Relaxed structures from a DFT study of the reaction SiH3CH3(g) → SiH2CH3* + H* (dissociative adsorption) at the two atoms of one dimer (bare Si and bare Si) on otherwise Br-covered Si(001)-2×1

They can include metastable forms and reference structures, such as a clean host or a free molecule. Learned potentials proposed many of the starting structures, and made any amorphous part.

A slab (Br14CH38Si113), relaxed in r2SCAN+rVV10 with the first 64 atoms held:
166
Lattice="15.3748 0 0 0 15.3748 0 0 0 27.5" pbc="T T F"
H 1.922 0.789 6
H 5.766 0.789 6
H 9.609 0.789 6
H 13.453 0.789 6
H 1.922 3.055 6
H 5.766 3.055 6
H 9.609 3.055 6
H 13.453 3.055 6
H 1.922 4.633 6
H 5.766 4.633 6
H 9.609 4.633 6
H 13.453 4.633 6
H 1.922 6.899 6
H 5.766 6.899 6
H 9.609 6.899 6
H 13.453 6.899 6
H 1.922 8.476 6
H 5.766 8.476 6
H 9.609 8.476 6
H 13.453 8.476 6
H 1.922 10.742 6
H 5.766 10.742 6
H 9.609 10.742 6
H 13.453 10.742 6
H 1.922 12.32 6
H 5.766 12.32 6
H 9.609 12.32 6
H 13.453 12.32 6
H 1.922 14.586 6
H 5.766 14.586 6
H 9.609 14.586 6
H 13.453 14.586 6
Si 1.922 1.922 6.968
Si 5.766 1.922 6.968
Si 9.609 1.922 6.968
Si 13.453 1.922 6.968
Si 1.922 5.766 6.968
Si 5.766 5.766 6.968
Si 9.609 5.766 6.968
Si 13.453 5.766 6.968
Si 1.922 9.609 6.968
Si 5.766 9.609 6.968
Si 9.609 9.609 6.968
Si 13.453 9.609 6.968
Si 1.922 13.453 6.968
Si 5.766 13.453 6.968
Si 9.609 13.453 6.968
Si 13.453 13.453 6.968
Si 0 1.922 8.327
Si 3.844 1.922 8.327
Si 7.687 1.922 8.327
Si 11.531 1.922 8.327
Si 0 5.766 8.327
Si 3.844 5.766 8.327
Si 7.687 5.766 8.327
Si 11.531 5.766 8.327
Si 0 9.609 8.327
Si 3.844 9.609 8.327
Si 7.687 9.609 8.327
Si 11.531 9.609 8.327
Si 0 13.453 8.327
Si 3.844 13.453 8.327
Si 7.687 13.453 8.327
Si 11.531 13.453 8.327
Si 3.877 0 9.685
Si 7.662 0 9.689
Si 11.56 0 9.686
Si 15.342 0 9.685
Si 3.876 3.845 9.686
Si 7.655 3.841 9.681
Si 11.562 3.842 9.683
Si 15.338 3.844 9.686
Si 3.873 7.687 9.682
Si 7.661 7.687 9.681
Si 11.566 7.687 9.681
Si 15.341 7.687 9.683
Si 3.876 11.53 9.686
Si 7.656 11.533 9.681
Si 11.562 11.533 9.683
Si 15.338 11.531 9.686
Si 1.923 0 10.962
Si 9.613 0 10.977
Si 1.92 3.843 10.96
Si 9.607 3.837 10.956
Si 1.92 7.687 10.959
Si 9.613 7.687 10.957
Si 1.92 11.532 10.96
Si 9.607 11.537 10.956
Si 5.769 0 11.122
Si 13.45 0 11.122
Si 5.77 3.846 11.123
Si 13.447 3.851 11.127
Si 5.768 7.687 11.112
Si 13.454 7.687 11.121
Si 5.77 11.528 11.123
Si 13.447 11.524 11.127
Si 1.922 1.922 12.284
Si 9.617 1.927 12.295
Si 1.917 5.765 12.28
Si 9.641 5.76 12.268
Si 1.918 9.61 12.28
Si 9.642 9.615 12.268
Si 9.617 13.447 12.295
Si 1.922 13.453 12.284
Si 5.769 1.924 12.521
Si 13.449 1.924 12.518
Si 5.773 5.776 12.519
Si 13.425 5.773 12.528
Si 5.773 9.599 12.519
Si 13.426 9.602 12.528
Si 5.768 13.451 12.521
Si 13.449 13.451 12.518
Si 7.806 5.767 13.75
Si 7.806 9.607 13.749
Si 0.091 1.921 13.763
Si 3.751 1.923 13.768
Si 7.783 1.924 13.775
Si 11.444 1.936 13.787
Si 0.083 5.769 13.756
Si 3.749 5.764 13.76
Si 11.416 5.864 13.792
Si 11.416 9.511 13.791
Si 0.083 9.606 13.756
Si 3.749 9.611 13.76
Si 11.444 13.439 13.786
Si 0.091 13.454 13.763
Si 3.751 13.452 13.768
Si 7.783 13.451 13.775
Si 8.707 7.687 14.779
Si 0.714 0 14.974
Si 3.129 0 14.975
Si 8.411 0 14.981
Si 10.826 0 14.981
Si 0.705 3.848 14.966
Si 3.12 3.845 14.973
Si 8.427 3.856 14.957
Si 10.843 3.895 14.96
Si 0.703 7.687 14.973
Si 3.125 7.687 14.959
Si 0.705 11.527 14.966
Si 3.12 11.53 14.973
Si 8.427 11.518 14.956
Si 10.843 11.48 14.959
Si 11.043 7.688 15.28
H 7.888 7.687 16.289
Br 7.615 3.948 17.043
Br 3.97 7.688 17.031
Br 15.273 7.687 17.05
Br 7.615 11.424 17.043
Br 3.866 0.001 17.072
Br 7.682 -0.002 17.084
Br 11.55 0.001 17.085
Br 15.362 -0.001 17.074
Br 3.826 3.846 17.085
Br 15.343 3.84 17.064
Br 11.523 3.962 17.086
Br 11.523 11.414 17.086
Br 3.826 11.531 17.085
Br 15.343 11.534 17.064
Si 8.568 7.687 17.735
H 9.375 6.455 17.761
H 9.376 8.918 17.761
H 6.493 6.799 18.727
H 6.493 8.576 18.725
C 7.108 7.688 18.872
H 7.477 7.689 19.902

A slab (Br14CH38Si113), relaxed in r2SCAN+rVV10 with the first 64 atoms held:
166
Lattice="15.3748 0 0 0 15.3748 0 0 0 27.5" pbc="T T F"
H 1.922 0.789 6
H 5.766 0.789 6
H 9.609 0.789 6
H 13.453 0.789 6
H 1.922 3.055 6
H 5.766 3.055 6
H 9.609 3.055 6
H 13.453 3.055 6
H 1.922 4.633 6
H 5.766 4.633 6
H 9.609 4.633 6
H 13.453 4.633 6
H 1.922 6.899 6
H 5.766 6.899 6
H 9.609 6.899 6
H 13.453 6.899 6
H 1.922 8.476 6
H 5.766 8.476 6
H 9.609 8.476 6
H 13.453 8.476 6
H 1.922 10.742 6
H 5.766 10.742 6
H 9.609 10.742 6
H 13.453 10.742 6
H 1.922 12.32 6
H 5.766 12.32 6
H 9.609 12.32 6
H 13.453 12.32 6
H 1.922 14.586 6
H 5.766 14.586 6
H 9.609 14.586 6
H 13.453 14.586 6
Si 1.922 1.922 6.968
Si 5.766 1.922 6.968
Si 9.609 1.922 6.968
Si 13.453 1.922 6.968
Si 1.922 5.766 6.968
Si 5.766 5.766 6.968
Si 9.609 5.766 6.968
Si 13.453 5.766 6.968
Si 1.922 9.609 6.968
Si 5.766 9.609 6.968
Si 9.609 9.609 6.968
Si 13.453 9.609 6.968
Si 1.922 13.453 6.968
Si 5.766 13.453 6.968
Si 9.609 13.453 6.968
Si 13.453 13.453 6.968
Si 0 1.922 8.327
Si 3.844 1.922 8.327
Si 7.687 1.922 8.327
Si 11.531 1.922 8.327
Si 0 5.766 8.327
Si 3.844 5.766 8.327
Si 7.687 5.766 8.327
Si 11.531 5.766 8.327
Si 0 9.609 8.327
Si 3.844 9.609 8.327
Si 7.687 9.609 8.327
Si 11.531 9.609 8.327
Si 0 13.453 8.327
Si 3.844 13.453 8.327
Si 7.687 13.453 8.327
Si 11.531 13.453 8.327
Si 3.878 0 9.685
Si 7.664 0 9.686
Si 11.565 0 9.684
Si 15.346 0 9.683
Si 3.875 3.845 9.686
Si 7.656 3.842 9.681
Si 11.561 3.843 9.684
Si 15.336 3.845 9.688
Si 3.874 7.687 9.684
Si 7.66 7.687 9.68
Si 11.564 7.687 9.684
Si 15.34 7.688 9.682
Si 3.875 11.53 9.685
Si 7.655 11.533 9.681
Si 11.561 11.532 9.684
Si 15.336 11.53 9.687
Si 1.924 0.001 10.962
Si 1.92 3.844 10.96
Si 9.606 3.838 10.958
Si 1.919 7.689 10.959
Si 9.608 7.685 10.96
Si 1.919 11.533 10.959
Si 9.606 11.533 10.958
Si 9.618 15.373 10.97
Si 5.772 0 11.12
Si 13.457 0 11.119
Si 5.769 3.846 11.122
Si 13.445 3.854 11.13
Si 5.77 7.687 11.114
Si 13.455 7.688 11.121
Si 5.769 11.529 11.121
Si 13.444 11.521 11.13
Si 1.925 1.924 12.284
Si 9.623 1.922 12.288
Si 1.915 5.767 12.281
Si 9.635 5.76 12.276
Si 1.914 9.611 12.279
Si 9.634 9.611 12.275
Si 9.622 13.448 12.29
Si 1.924 13.454 12.284
Si 5.773 1.923 12.518
Si 13.457 1.923 12.515
Si 5.772 5.774 12.52
Si 13.422 5.778 12.533
Si 5.771 9.601 12.518
Si 13.421 9.598 12.533
Si 5.772 13.452 12.518
Si 13.455 13.452 12.516
Si 0.097 1.924 13.766
Si 3.756 1.922 13.764
Si 7.79 1.918 13.766
Si 11.452 1.929 13.777
Si 0.082 5.766 13.76
Si 3.748 5.77 13.758
Si 7.798 5.759 13.763
Si 11.41 5.875 13.798
Si 11.408 9.502 13.798
Si 0.081 9.61 13.758
Si 3.747 9.611 13.756
Si 7.797 9.612 13.76
Si 11.45 13.442 13.78
Si 0.095 13.452 13.765
Si 3.755 13.455 13.764
Si 7.789 13.451 13.767
Si 8.683 7.686 14.787
Si 10.863 3.891 14.942
Si 10.857 11.481 14.948
Si 0.715 0 14.973
Si 3.13 0.002 14.975
Si 10.828 -0.001 14.98
Si 0.719 3.849 14.973
Si 3.135 3.848 14.966
Si 8.452 3.839 14.952
Si 0.695 7.689 14.971
Si 3.116 7.692 14.961
Si 0.715 11.528 14.972
Si 3.131 11.532 14.968
Si 8.444 11.528 14.955
Si 8.412 15.372 14.976
Si 11.013 7.688 15.304
H 7.786 7.689 16.293
Br 3.919 7.713 17.048
Br 15.252 7.688 17.042
Br 3.856 0.009 17.076
Br 11.543 -0.001 17.086
Br 15.356 0 17.071
Br 0.014 3.84 17.082
Br 7.746 3.848 17.074
Br 3.897 3.862 17.059
Br 11.573 3.957 17.061
Br 11.558 11.408 17.068
Br 0.003 11.535 17.077
Br 3.881 11.538 17.063
Br 7.72 11.488 17.067
Br 7.667 15.364 17.073
Si 7.614 7.561 17.865
H 6.656 6.449 17.982
H 9.733 6.353 18.205
H 6.998 8.856 18.208
H 9.953 8.1 18.407
C 9.279 7.264 18.599
H 9.166 7.151 19.681

A slab (Br14CH38Si113), relaxed in r2SCAN+rVV10 with the first 64 atoms held:
166
Lattice="15.3748 0 0 0 15.3748 0 0 0 27.5" pbc="T T F"
H 1.922 0.789 6
H 5.766 0.789 6
H 9.609 0.789 6
H 13.453 0.789 6
H 1.922 3.055 6
H 5.766 3.055 6
H 9.609 3.055 6
H 13.453 3.055 6
H 1.922 4.633 6
H 5.766 4.633 6
H 9.609 4.633 6
H 13.453 4.633 6
H 1.922 6.899 6
H 5.766 6.899 6
H 9.609 6.899 6
H 13.453 6.899 6
H 1.922 8.476 6
H 5.766 8.476 6
H 9.609 8.476 6
H 13.453 8.476 6
H 1.922 10.742 6
H 5.766 10.742 6
H 9.609 10.742 6
H 13.453 10.742 6
H 1.922 12.32 6
H 5.766 12.32 6
H 9.609 12.32 6
H 13.453 12.32 6
H 1.922 14.586 6
H 5.766 14.586 6
H 9.609 14.586 6
H 13.453 14.586 6
Si 1.922 1.922 6.968
Si 5.766 1.922 6.968
Si 9.609 1.922 6.968
Si 13.453 1.922 6.968
Si 1.922 5.766 6.968
Si 5.766 5.766 6.968
Si 9.609 5.766 6.968
Si 13.453 5.766 6.968
Si 1.922 9.609 6.968
Si 5.766 9.609 6.968
Si 9.609 9.609 6.968
Si 13.453 9.609 6.968
Si 1.922 13.453 6.968
Si 5.766 13.453 6.968
Si 9.609 13.453 6.968
Si 13.453 13.453 6.968
Si 0 1.922 8.327
Si 3.844 1.922 8.327
Si 7.687 1.922 8.327
Si 11.531 1.922 8.327
Si 0 5.766 8.327
Si 3.844 5.766 8.327
Si 7.687 5.766 8.327
Si 11.531 5.766 8.327
Si 0 9.609 8.327
Si 3.844 9.609 8.327
Si 7.687 9.609 8.327
Si 11.531 9.609 8.327
Si 0 13.453 8.327
Si 3.844 13.453 8.327
Si 7.687 13.453 8.327
Si 11.531 13.453 8.327
Si 3.875 -0.001 9.685
Si 7.654 0.001 9.681
Si 11.557 0 9.686
Si 15.343 0 9.683
Si 3.879 3.844 9.686
Si 7.654 3.843 9.682
Si 11.562 3.842 9.68
Si 15.343 3.845 9.685
Si 3.879 7.688 9.684
Si 7.654 7.689 9.683
Si 11.557 7.688 9.683
Si 15.345 7.688 9.683
Si 3.882 11.529 9.688
Si 7.658 11.531 9.686
Si 11.562 11.532 9.683
Si 15.343 11.529 9.687
Si 9.601 0.004 10.966
Si 1.923 3.842 10.961
Si 9.61 3.842 10.953
Si 1.923 7.686 10.959
Si 9.607 7.695 10.961
Si 1.925 11.53 10.961
Si 9.613 11.533 10.964
Si 1.92 15.373 10.963
Si 13.453 0 11.118
Si 13.448 3.846 11.12
Si 5.768 3.851 11.127
Si 5.765 7.688 11.123
Si 13.451 7.689 11.114
Si 5.773 11.519 11.132
Si 13.448 11.526 11.124
Si 5.767 15.372 11.121
Si 1.919 1.92 12.284
Si 9.598 1.928 12.284
Si 1.924 5.765 12.282
Si 9.571 5.765 12.266
Si 1.927 9.607 12.282
Si 9.582 9.614 12.29
Si 1.92 13.451 12.285
Si 9.596 13.456 12.285
Si 5.766 1.922 12.514
Si 13.451 1.923 12.516
Si 5.788 5.773 12.528
Si 13.447 5.775 12.516
Si 5.799 9.598 12.538
Si 13.446 9.599 12.525
Si 5.772 13.449 12.518
Si 13.454 13.452 12.516
Si 11.412 5.764 13.74
Si 0.091 1.921 13.768
Si 3.751 1.919 13.762
Si 7.773 1.929 13.776
Si 11.433 1.922 13.758
Si 0.092 5.762 13.761
Si 3.756 5.771 13.76
Si 7.796 5.863 13.79
Si 7.806 9.504 13.814
Si 0.097 9.61 13.763
Si 3.761 9.6 13.759
Si 11.422 9.605 13.776
Si 0.093 13.448 13.772
Si 7.777 13.435 13.786
Si 3.754 13.454 13.76
Si 11.433 13.462 13.752
Si 10.517 7.673 14.793
Si 8.374 3.887 14.944
Si 10.789 3.851 14.939
Si 10.808 0.005 14.973
Si 0.722 3.843 14.973
Si 3.136 3.846 14.965
Si 0.705 7.685 14.969
Si 3.13 7.686 14.983
Si 0.732 11.526 14.978
Si 3.146 11.526 14.962
Si 8.389 11.482 14.968
Si 10.807 11.542 14.95
Si 0.713 15.372 14.975
Si 3.129 15.373 14.974
Si 8.393 15.373 14.976
Si 8.182 7.67 15.3
H 11.323 7.556 16.317
Br 11.611 3.952 17.017
Br 15.194 7.68 17.022
Br 11.689 11.617 17.004
Br 3.855 -0.001 17.075
Br 7.668 0.003 17.079
Br 11.536 0.056 17.075
Br 0.023 3.84 17.086
Br 3.874 3.839 17.063
Br 7.685 3.93 17.071
Br 3.935 7.686 17.06
Br 7.724 11.441 17.102
Br 0.062 11.515 17.1
Br 3.904 11.535 17.052
Br 15.349 15.366 17.072
H 9.966 9.228 17.431
Si 10.84 8.088 17.743
H 9.206 6.273 18.112
H 12.158 8.495 18.28
C 10.011 6.738 18.683
H 10.709 5.968 19.004
H 9.567 7.2 19.572
